Relaxed structures: Fm-3m Ag(100) on R-3m NaTlO2(10-14)

5 cells of Ag(100) on 2 of NaTlO2(10-14), with [031] along [20-2-1]; the film is strained by +4.0% and +3.1% in the plane and −5.0% along its normal. The learned potential PET-MAD placed the film on the substrate, for up to three pairs of terminations. DFT then relaxed up to 6 Å on each side of the interface, with the rest of the substrate held and the rest of the film rigid, and the same atoms of each slab alone.

The interface (Ag30Na20O40Tl20), relaxed in r2SCAN+rVV10:
110
Lattice="0 6.6583 0 -6.7131 0 0 0 0 48" pbc="T T F"
Na -5.032 4.779 7.308
Na -1.676 4.779 7.308
O -6.706 6.567 7.278
O -3.349 6.567 7.278
Tl -5.031 1.352 7.39
Tl -1.675 1.352 7.39
O -3.363 2.926 7.395
O -0.007 2.926 7.395
O -5.035 1.545 9.698
O -1.679 1.545 9.698
Tl -3.357 3.103 9.72
Tl 0 3.103 9.72
Na -3.357 6.441 9.737
Na -0.001 6.441 9.737
O -5.036 4.68 9.772
O -1.679 4.68 9.772
O -3.357 3.227 12.021
O 0 3.227 12.021
Na -5.035 1.472 12.086
Na -1.678 1.472 12.086
Tl -5.035 4.801 12.086
Tl -1.678 4.801 12.086
O -3.357 6.375 12.151
O 0 6.375 12.151
Na -3.357 3.164 14.449
Na 0 3.164 14.449
O -5.035 4.919 14.385
O -1.678 4.919 14.385
Tl -3.357 6.493 14.449
Tl 0 6.493 14.449
O -5.035 1.409 14.514
O -1.678 1.409 14.514
O -3.357 6.612 16.748
O 0 6.612 16.748
Tl -5.035 1.527 16.813
Tl -1.678 1.527 16.813
Na -5.035 4.856 16.813
Na -1.678 4.856 16.813
O -3.357 3.101 16.878
O 0 3.101 16.878
O -5.035 1.645 19.112
O -1.678 1.645 19.112
Tl -3.357 3.219 19.177
Tl 0 3.219 19.177
O -5.035 4.793 19.241
O -1.678 4.793 19.241
Na -3.357 6.548 19.177
Na 0 6.548 19.177
Na -5.035 1.582 21.54
Na -1.678 1.582 21.54
O -3.357 3.337 21.476
O 0 3.337 21.476
Tl -5.035 4.911 21.54
Tl -1.678 4.911 21.54
O -3.357 6.485 21.605
O 0 6.485 21.605
O -5.035 5.029 23.839
O -1.678 5.029 23.839
Na -3.357 3.274 23.904
Na 0 3.274 23.904
Tl -3.357 6.603 23.904
Tl 0 6.603 23.904
O -5.035 1.519 23.969
O -1.678 1.519 23.969
O -6.712 0.057 26.189
O -3.355 0.058 26.196
Na -5.022 4.941 26.248
Tl -5.03 1.629 26.274
Tl -1.676 1.637 26.257
Na -1.673 4.95 26.256
O -6.703 3.199 26.382
O -3.353 3.201 26.373
Na -6.707 6.586 28.493
Na -3.355 6.597 28.546
O -5.047 1.691 28.63
O -1.696 1.734 28.576
Tl -6.696 3.342 28.66
Tl -3.333 3.34 28.651
O -4.991 4.86 28.737
O -1.647 4.907 28.8
Ag -5.369 0.76 31.024
Ag -1.46 5.797 31.006
Ag -2.633 1.897 31.083
Ag -4.252 4.656 31.074
Ag -0.083 3.245 31.412
Ag -0.759 1.139 33.015
Ag -4.674 2.592 33.04
Ag -2.188 3.963 33.033
Ag -6.11 5.368 33.025
Ag -3.427 6.593 32.98
Ag -0.079 3.259 34.876
Ag -5.427 0.629 34.974
Ag -2.728 1.921 34.968
Ag -4.133 4.613 34.971
Ag -1.429 5.902 34.98
Ag -0.745 1.268 36.883
Ag -4.772 2.599 36.883
Ag -2.087 3.931 36.883
Ag -6.115 5.263 36.883
Ag -3.43 6.594 36.883
Ag -5.447 0.601 38.831
Ag -2.761 1.933 38.831
Ag -0.076 3.265 38.831
Ag -4.104 4.596 38.831
Ag -1.419 5.928 38.831
Ag -0.75 1.268 40.728
Ag -4.778 2.6 40.728
Ag -2.093 3.932 40.728
Ag -6.121 5.263 40.728
Ag -3.435 6.595 40.728

The strained slab of Fm-3m Ag(100) alone (Ag30), relaxed in r2SCAN+rVV10:
30
Lattice="0 6.6583 0 -6.7131 0 0 0 0 23.04" pbc="T T F"
Ag -5.436 0.595 6.71
Ag -2.751 1.927 6.71
Ag -0.065 3.258 6.71
Ag -4.093 4.59 6.71
Ag -1.408 5.921 6.71
Ag -0.734 1.26 8.607
Ag -4.762 2.591 8.607
Ag -2.077 3.923 8.607
Ag -6.105 5.255 8.607
Ag -3.42 6.586 8.607
Ag -5.432 0.593 10.555
Ag -2.747 1.924 10.555
Ag -0.061 3.256 10.555
Ag -4.089 4.588 10.555
Ag -1.404 5.919 10.555
Ag -0.732 1.258 12.485
Ag -4.759 2.59 12.485
Ag -2.074 3.922 12.485
Ag -6.102 5.253 12.485
Ag -3.417 6.585 12.485
Ag -5.434 0.592 14.433
Ag -2.748 1.924 14.433
Ag -0.063 3.256 14.433
Ag -4.091 4.587 14.433
Ag -1.406 5.919 14.433
Ag -0.737 1.259 16.33
Ag -4.765 2.591 16.33
Ag -2.08 3.923 16.33
Ag -6.107 5.254 16.33
Ag -3.422 6.586 16.33
